Relaxed structures: HfPd2Sn

The outermost plane of Hf on both faces of a (110) film of HfPd2Sn was replaced by Mg, Ti or Zr. The film has 16 atoms in its cell. They relaxed, at the in-plane lattice that an earlier step gave it.

A (110) film of HfPd2Sn, about 9 Å thick, relaxed in PBEsol:
16
Lattice="4.6111 0 0 0 6.5211 0 0 0 19.9167" pbc="T T F"
Sn 2.306 0 6.347
Hf 2.306 3.261 6.504
Pd 0 1.735 6.668
Pd 0 4.786 6.668
Pd 2.306 1.655 8.699
Pd 2.306 4.867 8.699
Hf 0 0 8.797
Sn 0 3.261 8.93
Sn 2.306 0 10.987
Hf 2.306 3.261 11.12
Pd 0 1.606 11.218
Pd 0 4.915 11.218
Pd 2.306 1.525 13.249
Pd 2.306 4.996 13.249
Hf 0 0 13.412
Sn 0 3.261 13.57

A (110) film of HfPd2Sn, about 9 Å thick, with Mg for the outermost Hf, relaxed in PBEsol:
16
Lattice="4.6111 0 0 0 6.5211 0 0 0 20.2238" pbc="T T F"
Sn 2.306 0 6.562
Mg 2.306 3.261 6.69
Pd 0 1.516 6.829
Pd 0 5.005 6.829
Sn 0 3.261 8.904
Hf 0 0 8.997
Pd 2.306 1.553 8.981
Pd 2.306 4.968 8.981
Pd 0 1.708 11.243
Hf 2.306 3.261 11.227
Pd 0 4.813 11.243
Sn 2.306 0 11.32
Pd 2.306 1.744 13.395
Pd 2.306 4.777 13.395
Mg 0 0 13.534
Sn 0 3.261 13.662

A (110) film of HfPd2Sn, about 9 Å thick, with Ti for the outermost Hf, relaxed in PBEsol:
16
Lattice="4.6111 0 0 0 6.5211 0 0 0 20.2238" pbc="T T F"
Sn 2.306 0 6.555
Ti 2.306 3.261 6.76
Pd 0 1.788 6.873
Pd 0 4.733 6.873
Pd 2.306 1.696 8.847
Pd 2.306 4.825 8.847
Hf 0 0 8.916
Sn 0 3.261 9.132
Sn 2.306 0 11.091
Hf 2.306 3.261 11.307
Pd 0 1.564 11.376
Pd 0 4.957 11.376
Pd 2.306 1.472 13.351
Pd 2.306 5.049 13.351
Ti 0 0 13.464
Sn 0 3.261 13.669

A (110) film of HfPd2Sn, about 9 Å thick, with Zr for the outermost Hf, relaxed in PBEsol:
16
Lattice="4.6111 0 0 0 6.5211 0 0 0 20.2238" pbc="T T F"
Sn 2.306 0 6.491
Zr 2.306 3.261 6.619
Pd 0 1.705 6.842
Pd 0 4.816 6.842
Pd 2.306 1.641 8.859
Pd 2.306 4.88 8.859
Hf 0 0 8.97
Sn 0 3.261 9.066
Sn 2.306 0 11.157
Hf 2.306 3.261 11.254
Pd 0 1.62 11.365
Pd 0 4.902 11.365
Pd 2.306 1.556 13.382
Pd 2.306 4.965 13.382
Zr 0 0 13.604
Sn 0 3.261 13.733
